Relaxed structures: P63/mmc K3Sb(10-10) on P63/mmc MoTe2(0001)

1 cell of K3Sb(10-10) on 6 of MoTe2(0001), with [1-210] along [1-100]; the film is strained by +1.8% and −0.5% in the plane and −0.4% along its normal. The learned potential PET-MAD placed the film on the substrate, for up to three pairs of terminations. DFT then relaxed up to 6 Å on each side of the interface, with the rest of the substrate held and the rest of the film rigid, and the same atoms of each slab alone.

The interface (30 K, 24 Mo, 10 Sb and 48 Te atoms), relaxed in r2SCAN+rVV10:
112
Lattice="0 6.1415 0 -10.6375 0 0 0 0 67.2" pbc="T T F"
Te -8.87 1.024 6.983
Te -5.324 1.024 6.983
Te -1.778 1.024 6.983
Te -7.097 4.094 6.983
Te -3.551 4.094 6.983
Te -0.005 4.094 6.983
Mo -7.099 2.048 8.773
Mo -3.553 2.048 8.773
Mo -0.007 2.048 8.773
Mo -8.871 5.119 8.773
Mo -5.326 5.119 8.773
Mo -1.78 5.119 8.773
Te -8.87 1.024 10.567
Te -5.325 1.024 10.567
Te -1.779 1.024 10.567
Te -7.098 4.094 10.567
Te -3.552 4.094 10.567
Te -0.006 4.094 10.567
Te -7.092 2.047 14.044
Te -3.546 2.047 14.044
Te 0 2.047 14.044
Te -8.865 5.118 14.044
Te -5.319 5.118 14.044
Te -1.773 5.118 14.044
Mo -8.865 1.024 15.84
Mo -5.319 1.024 15.84
Mo -1.773 1.024 15.84
Mo -7.092 4.094 15.84
Mo -3.546 4.094 15.84
Mo 0 4.094 15.84
Te -7.092 2.047 17.635
Te -3.546 2.047 17.635
Te 0 2.047 17.635
Te -8.865 5.118 17.635
Te -5.319 5.118 17.635
Te -1.773 5.118 17.635
Te -8.865 1.024 21.164
Te -5.319 1.024 21.164
Te -1.773 1.024 21.164
Te -7.092 4.094 21.164
Te -3.546 4.094 21.164
Te 0 4.094 21.164
Mo -7.092 2.047 22.959
Mo -3.546 2.047 22.959
Mo 0 2.047 22.959
Mo -8.865 5.118 22.959
Mo -5.319 5.118 22.959
Mo -1.773 5.118 22.959
Te -8.865 1.024 24.755
Te -5.319 1.024 24.755
Te -1.773 1.024 24.755
Te -7.092 4.094 24.755
Te -3.546 4.094 24.755
Te 0 4.094 24.755
Te -7.084 2.064 28.235
Te -3.535 2.067 28.244
Te -0.003 2.064 28.236
Te -8.863 5.134 28.239
Te -5.31 5.131 28.245
Te -1.775 5.136 28.238
Mo -8.863 1.048 30.032
Mo -5.309 1.042 30.036
Mo -1.768 1.034 30.043
Mo -7.088 4.11 30.035
Mo -3.53 4.109 30.047
Mo -0.011 4.11 30.032
Te -7.087 2.039 31.813
Te -10.63 2.07 31.831
Te -3.538 2.062 31.838
Te -8.884 5.148 31.811
Te -5.302 5.139 31.828
Te -1.766 5.136 31.844
K -7.229 3.983 34.554
K -0.381 0.756 35.339
K -4.146 0.87 35.526
Sb -7.613 0.886 36.133
Sb -2.355 3.929 37.413
K -9.497 3.887 37.572
K -5.833 3.938 37.827
K -2.303 0.856 39.155
K -7.723 0.85 39.48
Sb -7.615 3.924 41.098
K -4.073 3.922 41.115
K -0.522 3.926 41.114
K -9.392 0.852 42.843
K -5.84 0.854 42.844
Sb -2.297 0.854 42.86
K -7.617 3.923 44.575
K -2.3 3.925 44.582
Sb -7.615 0.853 46.297
K -4.073 0.851 46.314
K -0.522 0.856 46.313
K -9.392 3.923 48.043
K -5.84 3.925 48.043
Sb -2.297 3.925 48.059
K -7.617 0.852 49.774
K -2.3 0.854 49.782
Sb -7.615 3.924 51.496
K -4.073 3.922 51.513
K -0.522 3.926 51.512
K -9.392 0.852 53.242
K -5.84 0.854 53.242
Sb -2.297 0.854 53.259
K -2.301 3.926 54.928
K -7.616 3.92 55.028
K -4.075 0.855 56.693
K -0.522 0.857 56.679
Sb -7.619 0.854 56.847
K -9.466 3.93 58.443
K -5.766 3.93 58.444
Sb -2.295 3.936 58.388
K -2.265 0.867 60.18

The strained slab of P63/mmc K3Sb(10-10) alone (30 K and 10 Sb atoms), relaxed in r2SCAN+rVV10:
40
Lattice="0 6.1415 0 -10.6375 0 0 0 0 40.32" pbc="T T F"
K -7.585 3.93 7.159
K -4.142 0.85 8.894
K -0.443 0.854 8.895
Sb -7.61 0.857 8.951
Sb -2.296 3.92 10.491
K -9.39 3.919 10.648
K -5.837 3.92 10.658
K -2.301 0.843 12.309
K -7.626 0.847 12.41
Sb -7.615 3.917 14.079
K -4.072 3.916 14.096
K -0.522 3.92 14.095
K -9.392 0.845 15.825
K -5.84 0.847 15.825
Sb -2.296 0.847 15.841
K -7.616 3.916 17.556
K -2.3 3.918 17.564
Sb -7.615 0.846 19.278
K -4.072 0.845 19.295
K -0.522 0.849 19.294
K -9.392 3.916 21.024
K -5.84 3.918 21.024
Sb -2.296 3.918 21.041
K -7.616 0.845 22.755
K -2.3 0.848 22.763
Sb -7.615 3.917 24.477
K -4.072 3.916 24.494
K -0.522 3.92 24.494
K -9.392 0.845 26.223
K -5.84 0.847 26.224
Sb -2.296 0.847 26.24
K -2.3 3.919 27.909
K -7.616 3.914 28.01
K -4.074 0.848 29.674
K -0.522 0.851 29.66
Sb -7.618 0.848 29.828
K -9.465 3.924 31.424
K -5.766 3.923 31.425
Sb -2.295 3.929 31.369
K -2.265 0.86 33.161
